Relaxed point defects in Cu2Ga2Se3S (C2)

Each is one defect in a periodic cell, named by the atoms that it adds and removes. Nearby atoms may have rearranged, and its site needn't be the most stable one. Unless it was free, the lattice is the bulk crystal's, which may come from another functional.

One Cu vacancy (Cu11Ga12S6Se18, charge -1), loosely relaxed in r2SCAN:
47
Lattice="3.6307 -8.3133 4.9587 3.6307 8.3133 4.9587 -4.9736 0 9.8701" pbc="T T T"
Se 1.114 -1.373 3.732
Se 1.18 4.102 3.738
Se 3.625 1.355 4.951
Se 3.63 6.903 4.967
Cu 1.812 -2.683 5.625
Cu 1.766 2.765 5.705
Se -0.074 1.271 6.103
Ga 4.154 -5.628 6.825
Ga 4.199 -0.075 6.822
Ga 4.199 5.484 6.874
S 2.396 -6.932 7.449
S 2.391 -1.399 7.422
S 2.376 4.135 7.413
Ga 0.616 -5.618 7.993
Ga 0.57 -0.047 7.992
Ga 0.588 5.48 8.071
Se -1.299 -1.441 8.678
Se 4.821 1.334 8.698
Se -1.307 4.1 8.666
Cu -3.158 0.04 9.144
Cu 2.957 -2.727 9.177
Cu 2.966 2.823 9.168
Se 1.14 -4.179 9.895
Se 1.149 1.365 9.89
Se 1.22 6.913 9.884
Cu -0.669 -2.738 10.624
Cu -0.663 2.813 10.614
Cu 5.46 0.061 10.671
Se 3.598 -1.436 11.128
Se -2.527 1.348 11.087
Se 3.593 4.126 11.114
Ga 1.75 -5.642 11.749
Ga 1.682 5.484 11.744
Ga 1.712 -0.07 11.769
S -0.094 -6.943 12.351
S -0.1 -1.394 12.36
S -0.103 4.137 12.371
Ga -1.895 -5.615 12.95
Ga -1.945 -0.105 12.955
Ga -1.912 5.466 12.97
Se 2.343 1.34 13.632
Cu 0.475 -2.728 14.102
Cu 0.473 2.795 14.108
Se -1.344 -4.167 14.82
Cu 3.026 0 15.556
Se 1.126 -1.433 16.045
Se 1.097 4.109 16.049

One interstitial Ga atom (Cu12Ga13S6Se18, charge +3), relaxed in r2SCAN:
49
Lattice="3.6307 -8.3133 4.9587 3.6307 8.3133 4.9587 -4.9736 0 9.8701" pbc="T T T"
Se 1.226 4.098 3.642
Se 1.196 -1.465 3.766
Cu -0.656 -0.019 4.248
Se 3.567 -4.263 4.997
Se 3.622 1.364 4.953
Se 3.671 6.974 5.064
Cu 1.813 2.829 5.623
Cu 1.797 -2.717 5.729
Se -0.018 1.339 6.109
Ga 4.116 -0.051 6.838
Ga 4.005 -5.835 6.901
Ga 4.24 5.431 6.865
S 2.399 4.137 7.374
S 2.251 -7.078 7.478
S 2.367 -1.391 7.452
Ga 0.506 -5.63 8.009
Ga 0.535 -0.061 8.003
Ga 0.656 5.526 7.971
Se -1.268 4.09 8.537
Se -1.297 -1.465 8.662
Se 4.798 1.329 8.691
Cu 2.998 -2.793 9.106
Cu -3.129 0.003 9.096
Cu 2.922 2.796 9.119
Se 1.164 -4.192 9.836
Se 1.117 1.387 9.887
Se 1.145 6.889 9.886
Cu -0.625 -2.763 10.585
Cu 5.393 0.012 10.607
Cu -0.713 2.758 10.632
Se 3.57 -1.468 11.045
Se -2.591 1.261 11.08
Se 3.622 4.061 11.051
Ga 1.674 -5.695 11.645
Ga 1.724 -0.072 11.737
Ga 1.79 5.468 11.724
S -0.099 -6.986 12.338
S -0.106 -1.39 12.299
S -0.046 4.159 12.392
Ga -1.918 -5.678 12.864
Ga -1.895 -0.118 13.007
Ga -1.765 5.577 13.114
Se 2.278 1.315 13.624
Cu 0.513 -2.641 14.029
Cu 0.455 2.796 14.118
Cu 2.997 0.026 15.523
Ga 1.029 -4.133 15.822
Se 1.144 4.109 16.013
Se 1.131 -1.405 16.096

Ga in place of one Se atom (Cu12Ga13S6Se17, charge +2, atomic moments summing to 0.8 μB), relaxed in r2SCAN:
48
Lattice="3.6307 -8.3133 4.9587 3.6307 8.3133 4.9587 -4.9736 0 9.8701" pbc="T T T"
Se 1.171 -1.392 3.715
Se 1.133 4.039 3.718
Cu -0.714 0.024 4.221
Se 3.49 -4.089 4.944
Se 3.59 1.32 4.94
Se 3.595 6.915 4.991
Cu 1.713 -2.652 5.689
Cu 1.816 2.786 5.67
Se -0.061 1.318 6.17
Ga 4.18 -5.616 6.696
Ga 4.155 -0.079 6.836
Ga 4.174 5.457 6.861
S 2.386 -6.958 7.424
S 2.362 4.113 7.434
S 2.36 -1.424 7.47
Ga 0.564 -5.649 8.018
Ga 0.544 -0.097 8.026
Ga 0.583 5.454 8.066
Se 4.745 1.315 8.734
Se -1.354 4.077 8.713
Se -1.321 -1.478 8.754
Cu -3.235 -0.101 8.933
Cu 2.947 -2.78 9.194
Cu 2.899 2.792 9.206
Se 1.131 -4.208 9.892
Se 1.121 6.897 9.941
Se 1.119 1.292 9.951
Cu -0.53 2.845 10.547
Cu -0.645 -2.793 10.669
Cu 5.395 0.034 10.682
Ga -2.451 1.282 10.89
Se 3.603 -1.49 11.129
Se 3.552 4.109 11.128
Ga 1.688 -5.631 11.765
Ga 1.736 -0.145 11.848
Ga 1.65 5.43 11.804
S -0.165 -6.887 12.395
S -0.014 -1.529 12.412
S -0.171 4.085 12.395
Ga -1.807 -0.133 12.861
Ga -2.025 -5.578 12.986
Ga -1.983 5.45 12.986
Se 2.307 1.324 13.682
Cu 0.417 2.762 14.148
Cu 0.434 -2.801 14.203
Cu 2.949 0.033 15.637
Se 1.075 4.1 16.036
Se 1.086 -1.438 16.082
